Relaxed crystal structures

CuU3O10 (P-1), relaxed in r2SCAN:
{"group": "P-1", "cell": {"a": 5.608, "b": 5.62, "c": 7.59, "alpha": 71.04, "beta": 69.92, "gamma": 70.61}, "sites": [["Cu", "1a", 0, 0, 0], ["U", "1b", 0, 0, 0.5], ["U", "2i", 0.4547, 0.5445, 0.7701], ["O", "2i", 0.0821, 0.9275, 0.7492], ["O", "2i", 0.2392, 0.3296, 0.8619], ["O", "2i", 0.2909, 0.6869, 0.4689], ["O", "2i", 0.3141, 0.2346, 0.3521], ["O", "2i", 0.3061, 0.702, 0.0363]]}

Cs3Cu2O5 (C2/m), relaxed in r2SCAN:
{"group": "C2/m", "cell": {"a": 11.817, "b": 5.468, "c": 15.236, "beta": 106.06}, "sites": [["Cs", "4i", 0.7126, 0, 0.0911], ["Cs", "4i", 0.4201, 0, 0.2755], ["Cs", "4i", 0.819, 0, 0.4351], ["Cu", "4i", 0.0318, 0, 0.0929], ["Cu", "4i", 0.103, 0, 0.2774], ["O", "4i", 0.1026, 0, 0.0009], ["O", "4i", 0.1699, 0, 0.1831], ["O", "4i", 0.9643, 0, 0.1869], ["O", "4i", 0.2316, 0, 0.3728], ["O", "4i", 0.0417, 0, 0.3722]]}

LiCu5O8 (I-4m2), relaxed in r2SCAN:
{"group": "I-4m2", "cell": {"a": 5.745, "c": 8.306}, "sites": [["Li", "2a", 0, 0, 0], ["Cu", "2c", 0, 0.5, 0.25], ["Cu", "8i", 0, 0.2532, 0.6271], ["O", "8i", 0, 0.7647, 0.3879], ["O", "8i", 0, 0.7292, 0.8616]]}

Cu5ZnO8 (I-4m2), relaxed in r2SCAN:
{"group": "I-4m2", "cell": {"a": 5.895, "c": 8.053}, "sites": [["Zn", "2a", 0, 0, 0], ["Cu", "2c", 0, 0.5, 0.25], ["Cu", "8i", 0, 0.2498, 0.6265], ["O", "8i", 0, 0.7741, 0.3804], ["O", "8i", 0, 0.7252, 0.8673]]}

LiCu3UO8 (P3m1), relaxed in r2SCAN:
{"group": "P3m1", "cell": {"a": 5.803, "c": 4.762}, "sites": [["Li", "1a", 0, 0, 0.6], ["U", "1b", "1/3", "2/3", 0.5351], ["Cu", "3d", 0.8309, 0.1691, 0.0445], ["O", "1a", 0, 0, 0.2291], ["O", "1c", "2/3", "1/3", 0.8473], ["O", "3d", 0.5002, 0.4998, 0.2777], ["O", "3d", 0.1635, 0.8365, 0.7956]]}

Cu2MgO4 (Fd-3m), relaxed in PBEsol:
{"group": "Fd-3m", "origin": 2, "cell": {"a": 8.306}, "sites": [["Mg", "8a", 0.125, 0.125, 0.125], ["Cu", "16d", 0.5, 0.5, 0.5], ["O", "32e", 0.2619, 0.2619, 0.2619]]}
